Relaxed point defects in Cu3In2 (P-3m1)

Each is one defect in a periodic cell, named by the atoms that it adds and removes. Nearby atoms may have rearranged, and its site needn't be the most stable one. Unless it was free, the lattice is the bulk crystal's, which may come from another functional.

One Cu vacancy (Cu35In24), relaxed in r2SCAN:
59
Lattice="8.457 0 -5.3652 -4.2285 7.324 -5.3652 4.2285 7.324 5.3652" pbc="T T T"
In 6.353 6.172 -7.252
In 2.11 6.14 -7.228
In 4.229 9.765 -7.148
Cu 4.228 4.919 -6.131
Cu 2.136 8.54 -6.098
Cu 6.336 8.566 -6.098
Cu 6.341 3.652 -5.401
Cu 0.054 7.306 -5.396
Cu 2.143 3.649 -5.346
Cu 4.247 7.326 -5.337
Cu 2.107 10.97 -5.337
Cu 6.332 11.001 -5.337
Cu 6.374 6.072 -4.658
Cu -0.043 9.754 -4.658
Cu 6.354 13.47 -4.658
Cu 4.259 2.382 -4.63
Cu 2.124 6.082 -4.631
Cu -2.078 6.16 -4.63
Cu 4.229 9.765 -4.586
Cu 8.471 9.785 -4.631
In 6.53 1.306 -3.604
In 8.437 4.678 -3.604
In -2.282 8.664 -3.604
In 0.008 4.795 -3.488
In 4.25 4.853 -3.547
In 2.081 8.541 -3.526
In 6.362 8.518 -3.526
In 4.242 12.237 -3.526
In 8.472 12.24 -3.547
In 4.283 2.398 -1.887
In 2.154 6.116 -1.85
In 6.377 6.089 -1.863
In 10.507 6.078 -1.887
In -0.03 9.743 -1.863
In 4.229 9.765 -1.873
In 8.426 9.794 -1.85
In 2.105 13.386 -1.85
In 0 2.441 -1.428
Cu 2.202 1.17 -0.773
Cu 4.261 4.864 -0.766
Cu 0 4.984 -0.773
Cu 10.483 8.494 -0.773
Cu -0.032 12.188 -0.766
Cu 8.442 4.866 -0.733
Cu 6.326 8.533 -0.716
Cu 2.112 8.566 -0.716
Cu 4.247 12.198 -0.716
Cu 2.106 3.668 -0.036
Cu 4.203 7.306 0.019
Cu 8.415 7.286 -0.031
Cu -0.012 7.38 -0.031
Cu 2.111 11.017 0.019
Cu 2.047 6.107 0.735
Cu 6.319 6.105 0.735
Cu 4.229 9.765 0.687
In 4.192 4.879 1.818
In 2.187 8.595 1.877
In 6.263 8.582 1.877
Cu 4.238 7.328 5.329

One interstitial H atom (Cu24HIn16), relaxed in r2SCAN with the lattice free:
41
Lattice="-3.9341 -7.3057 0.0984 0.154 0.0506 -10.7121 12.4793 7.0518 -10.9351" pbc="T T T"
In 8.749 2.096 -18.058
In 6.569 -1.132 -18.019
Cu 8.633 4.585 -16.99
Cu 6.421 1.347 -16.909
Cu 4.534 -0.238 -16.172
Cu 8.521 -0.03 -16.186
Cu 8.359 2.447 -15.482
Cu 10.552 5.701 -15.54
In 4.303 -2.393 -14.316
In 6.518 0.854 -14.337
In 10.642 5.712 -12.761
In 8.478 2.51 -12.703
In 2.327 -1.024 -12.6
In 4.5 2.236 -12.648
Cu 6.579 0.906 -11.563
Cu 0.433 -2.614 -11.48
Cu 4.401 -2.332 -11.516
Cu -1.739 -5.839 -11.422
Cu 6.435 3.389 -10.854
Cu 10.404 3.58 -10.886
Cu 0.367 -0.195 -10.842
Cu 4.264 0.09 -10.768
H 7.651 0.471 -10.274
Cu 6.317 -1.24 -10.062
Cu 8.52 1.986 -10.11
Cu 0.142 -4.718 -9.98
Cu 2.372 -1.502 -10.011
In 8.383 4.471 -9.039
In 0.035 -2.264 -8.891
In 2.249 0.988 -8.931
In 6.045 1.3 -8.916
In 2.446 -1.433 -7.24
In 0.177 -4.635 -7.128
Cu 0.12 -2.177 -6.1
Cu 2.302 1.032 -6.144
Cu 2.204 -3.584 -5.386
Cu -1.792 -3.783 -5.31
Cu 2.048 -1.108 -4.659
Cu 4.25 2.121 -4.679
In -2.02 -5.946 -3.47
In 0.176 -2.686 -3.536
